Relaxed surfaces of MnCoAl2 (P4/mmm)

Miller indices refer to the conventional cell with roughly a = 2.9 Å, c = 6.0 Å. A slab's termination, or an adsorbate's site, needn't be the most stable one. Unless it was free, the lattice is the bulk crystal's, which may come from another functional.

A (102) slab with F added as an adsorbate (30 Al, 15 Co, 1 F and 15 Mn atoms, net moment 38.9 μB), relaxed in r2SCAN with the first 33 atoms held:
61
Lattice="8.4026 0 0 0 8.4455 0 0 0 22.8632" pbc="T T F"
Al 1.4 2.643 5.699
Al 4.201 2.643 5.699
Al 7.002 2.643 5.699
Mn 0 4.918 5.912
Mn 2.801 4.918 5.912
Mn 5.602 4.918 5.912
Al 1.4 7.202 6.038
Al 4.201 7.202 6.038
Al 7.002 7.202 6.038
Co 0 0.737 6.081
Co 2.801 0.737 6.081
Co 5.602 0.737 6.081
Al 1.4 0.756 7.999
Al 4.201 0.756 7.999
Al 7.002 0.756 7.999
Mn 0 2.995 8.055
Mn 2.801 2.995 8.055
Mn 5.602 2.995 8.055
Co 0 7.217 8.129
Co 2.801 7.217 8.129
Co 5.602 7.217 8.129
Al 1.4 5.24 8.172
Al 4.201 5.24 8.172
Al 7.002 5.24 8.172
Al 1.4 7.248 10.109
Al 4.201 7.248 10.109
Al 7.002 7.248 10.109
Mn 0 1.014 10.182
Mn 2.801 1.014 10.182
Mn 5.602 1.014 10.182
Co 0 5.237 10.182
Co 2.801 5.237 10.182
Co 5.602 5.237 10.182
Al 4.201 3.228 10.249
Al 7.002 3.228 10.249
Al 1.4 3.227 10.253
Co 2.803 3.259 12.231
Co 5.602 3.268 12.223
Co 8.401 3.259 12.231
Al 1.4 5.236 12.2
Al 4.204 5.243 12.191
Al 6.999 5.243 12.191
Al 4.213 1.271 12.344
Al 6.99 1.271 12.344
Mn 5.602 7.483 12.283
Al 1.4 1.278 12.352
Mn 0.013 7.473 12.357
Mn 2.788 7.473 12.357
Co 2.843 1.315 14.267
Co 5.602 1.338 14.263
Co 8.36 1.315 14.267
Al 1.4 3.243 14.292
Al 4.219 3.294 14.322
Al 6.985 3.294 14.322
Mn 2.846 5.534 14.475
Mn 8.358 5.534 14.475
Mn 5.602 5.585 14.457
Al 4.242 7.86 14.611
Al 6.961 7.86 14.611
Al 1.4 7.964 14.678
F 1.4 6.574 15.827

A (102) slab (30 Al, 15 Co and 15 Mn atoms, net moment 38.6 μB), relaxed in r2SCAN with the first 33 atoms held:
60
Lattice="8.4026 0 0 0 8.4455 0 0 0 22.8632" pbc="T T F"
Al 1.4 2.643 5.699
Al 4.201 2.643 5.699
Al 7.002 2.643 5.699
Mn 0 4.918 5.912
Mn 2.801 4.918 5.912
Mn 5.602 4.918 5.912
Al 1.4 7.202 6.038
Al 4.201 7.202 6.038
Al 7.002 7.202 6.038
Co 0 0.737 6.081
Co 2.801 0.737 6.081
Co 5.602 0.737 6.081
Al 1.4 0.756 7.999
Al 4.201 0.756 7.999
Al 7.002 0.756 7.999
Mn 0 2.995 8.055
Mn 2.801 2.995 8.055
Mn 5.602 2.995 8.055
Co 0 7.217 8.129
Co 2.801 7.217 8.129
Co 5.602 7.217 8.129
Al 1.4 5.24 8.172
Al 4.201 5.24 8.172
Al 7.002 5.24 8.172
Al 1.4 7.248 10.109
Al 4.201 7.248 10.109
Al 7.002 7.248 10.109
Mn 0 1.014 10.182
Mn 2.801 1.014 10.182
Mn 5.602 1.014 10.182
Co 0 5.237 10.182
Co 2.801 5.237 10.182
Co 5.602 5.237 10.182
Al 1.4 3.227 10.254
Al 4.202 3.228 10.253
Al 7.002 3.228 10.253
Co 0 3.258 12.234
Co 2.801 3.258 12.234
Co 5.602 3.261 12.231
Al 1.4 5.235 12.192
Al 4.201 5.236 12.193
Al 7.002 5.236 12.193
Mn 0.001 7.482 12.31
Mn 2.8 7.482 12.31
Mn 5.602 7.482 12.312
Al 1.4 1.274 12.368
Al 4.205 1.275 12.363
Al 6.998 1.275 12.363
Co 2.816 1.297 14.285
Co 5.602 1.299 14.278
Co 8.387 1.297 14.285
Al 1.4 3.273 14.328
Al 4.208 3.279 14.327
Al 6.996 3.279 14.327
Mn 0.001 5.564 14.459
Mn 2.8 5.564 14.459
Mn 5.602 5.562 14.457
Al 1.4 7.841 14.658
Al 4.208 7.834 14.672
Al 6.996 7.834 14.672
